Relaxed structures: P-4m2 InGaP2(112) [zincblende (110)] on Pm-3m CsCl(110)

1 cell of InGaP2(112) on 2 of CsCl(110), with [1-10] along [1-10]; the film is strained by +2.7% and +2.0% in the plane and −1.4% along its normal. The learned potential PET-MAD placed the film on the substrate, for up to three pairs of terminations. DFT then relaxed up to 6 Å on each side of the interface, with the rest of the substrate held and the rest of the film rigid, and the same atoms of each slab alone.

The interface (14 Cl, 14 Cs, 11 Ga, 11 In and 22 P atoms), relaxed in r2SCAN+rVV10:
72
Lattice="0 5.7877 0 -8.185 0 0 0 0 53.76" pbc="T T F"
Cs -8.181 -0.001 6.5
Cs -4.089 -0.001 6.5
Cl -6.138 2.89 6.521
Cl -2.046 2.89 6.521
Cl -6.141 0.001 9.367
Cl -2.049 0.001 9.367
Cs -8.177 2.9 9.388
Cs -4.085 2.9 9.388
Cs -4.092 0 12.299
Cs 0 0 12.299
Cl -6.139 2.894 12.299
Cl -2.046 2.894 12.299
Cl -6.139 0 15.193
Cl -2.046 0 15.193
Cs -4.092 2.894 15.193
Cs 0 2.894 15.193
Cs -4.092 0 18.087
Cs 0 0 18.087
Cl -6.139 2.894 18.087
Cl -2.046 2.894 18.087
Cl -2.055 5.779 20.914
Cs -4.07 2.889 21.008
Cs -0.021 2.881 20.972
Cl -6.15 5.786 21.079
Cl -1.99 2.874 23.707
Cs -4.026 5.745 23.914
Cs -0.067 5.719 23.971
Cl -5.988 3.019 24.772
P -3.448 1.072 27.092
P -7.82 0.831 27.239
In -5.708 2.238 27.342
Ga -1.497 2.133 27.759
In -3.636 5.364 29.139
P -5.756 3.935 29.244
P -1.466 3.981 29.177
Ga -7.676 5.373 29.233
P -7.625 1.054 31.132
In -1.603 2.432 31.223
Ga -5.667 2.481 31.185
P -3.735 1.018 31.256
P -5.609 3.935 33.097
P -1.702 3.944 33.249
In -7.744 5.347 33.176
Ga -3.657 5.375 33.171
P -3.589 1.041 35.075
Ga -1.637 2.481 35.148
P -7.867 1.05 35.227
In -5.724 2.453 35.154
P -1.569 3.935 37.053
In -3.705 5.347 37.132
Ga -7.803 5.375 37.126
P -5.847 3.944 37.205
P -7.735 1.041 39.03
Ga -5.783 2.481 39.104
In -1.685 2.453 39.109
P -3.828 1.05 39.183
P -5.715 3.935 41.008
In -7.851 5.347 41.087
Ga -3.764 5.375 41.082
P -1.808 3.944 41.161
P -3.687 1.003 43.008
In -5.809 2.436 43.035
Ga -1.744 2.467 43.036
P -7.961 1.037 43.146
P -1.661 3.952 44.949
P -5.943 3.937 45.109
In -3.807 5.346 45.14
Ga -7.89 5.362 45.073
Ga -5.902 2.077 46.545
In -1.724 2.081 46.613
P -7.787 0.806 47.119
P -3.933 1.022 47.25

The strained slab of P-4m2 InGaP2(112) [zincblende (110)] alone (11 Ga, 11 In and 22 P atoms), relaxed in r2SCAN+rVV10:
44
Lattice="0 5.7877 0 -8.185 0 0 0 0 33.6" pbc="T T F"
P -3.474 1.023 6.676
P -7.826 0.801 6.807
In -5.692 2.063 7.305
Ga -1.518 2.074 7.408
P -1.466 3.946 8.822
In -3.612 5.348 8.776
Ga -7.7 5.369 8.851
P -5.755 3.948 8.971
P -7.633 1.036 10.786
P -3.732 1.004 10.914
In -1.602 2.432 10.891
Ga -5.671 2.465 10.885
P -5.607 3.932 12.768
In -7.742 5.344 12.847
Ga -3.655 5.372 12.842
P -1.7 3.941 12.921
P -3.588 1.038 14.746
In -5.723 2.45 14.825
Ga -1.636 2.478 14.82
P -7.866 1.047 14.899
P -1.568 3.932 16.724
In -3.703 5.344 16.803
Ga -7.801 5.372 16.797
P -5.846 3.941 16.876
P -7.734 1.038 18.702
Ga -5.782 2.478 18.775
In -1.684 2.45 18.781
P -3.827 1.047 18.854
P -5.714 3.932 20.679
P -1.807 3.941 20.832
In -7.849 5.344 20.759
Ga -3.762 5.372 20.753
P -3.685 1 22.679
In -5.808 2.434 22.706
Ga -1.743 2.464 22.707
P -7.96 1.034 22.817
P -1.66 3.95 24.62
Ga -7.889 5.359 24.744
P -5.942 3.935 24.78
In -3.805 5.343 24.811
Ga -5.901 2.074 26.216
In -1.723 2.078 26.284
P -7.785 0.803 26.791
P -3.931 1.019 26.921
